Crystal record: Pb3Cu2O5 (Immm)

This crystal was derived from Ca3Cu2O5 (Immm; itself a constructed crystal) by replacing Ca by Pb.

Structure relaxed by r2SCAN in the program VASP. Relaxed separately: PBEsol (VASP) and the machine-learned potential SevenNet-l3i5.

Computing times, on virtual CPUs of a shared Intel Xeon server
Method | k-points | One run
r2SCAN (VASP) | 10×10×10 | not given
PBEsol (VASP) | 10×10×10 | not given
TM (VASP) | 10×10×10 | not given
SevenNet-l3i5 | n/a | 1 s on 1 CPU
PBEsol+DMFT (w2dynamics) | 10×10×10 | 25 min on 8 CPUs
One run is the wall time to compute the 10-atom cell from scratch, at fixed geometry with those k-points, plus any analysis of its bands, orbitals and charges, which differs between methods. DMFT's k-points and times are for primitive cells, which can have fewer atoms, and one run covers its bands and all the iterations of its loop.

A machine-learned potential finds that this structure, once disturbed, distorts and gains at least 65 meV per atom. The density of states is a broadened average over interpolated bands, and can be 20% or more from the value at the Fermi level itself.

Method | Formation energy (eV/atom) | Volume per atom (Å³) | Density of states at E_F (states/eV per atom)
r2SCAN | −0.919 | 14.55 | 0.23
PBEsol | −0.840 | 14.26 | 0.26
SevenNet-l3i5 | −0.786 | 14.92 | n/a

It has no band gap in r2SCAN, and the states at the Fermi level are mainly Cu d and O p. Dynamical mean-field theory (PBEsol+DMFT in w2dynamics; U = 9.4 eV and J = 0.98 eV on Cu d; a static U of 8 eV on O p) describes the paramagnet at 600 K. Such results depend on U and J, and some true Mott insulators stay metals. The paramagnet is a Fermi liquid. It has a mass enhancement of 1.1 and no large unscreened d moment.

At 0 K, SevenNet-l3i5 finds it unstable, with imaginary vibration at the zone centre (down to 139i cm⁻¹).

The crystal is orthorhombic (Immm). Its primitive cell in POSCAR format:
Pb3Cu2O5
1.0
-3.5069 0 0
0 3.9632 0
1.7534 -1.9816 -10.4703
O Pb Cu
5 3 2
Direct
0.5 0.5 0
0.6848 0.6848 0.3695
0.3152 0.3152 0.6305
0.4041 0.9041 0.8083
0.5959 0.0959 0.1917
0 0 0
0.8142 0.8142 0.6284
0.1858 0.1858 0.3716
0.5934 0.5934 0.1868
0.4066 0.4066 0.8132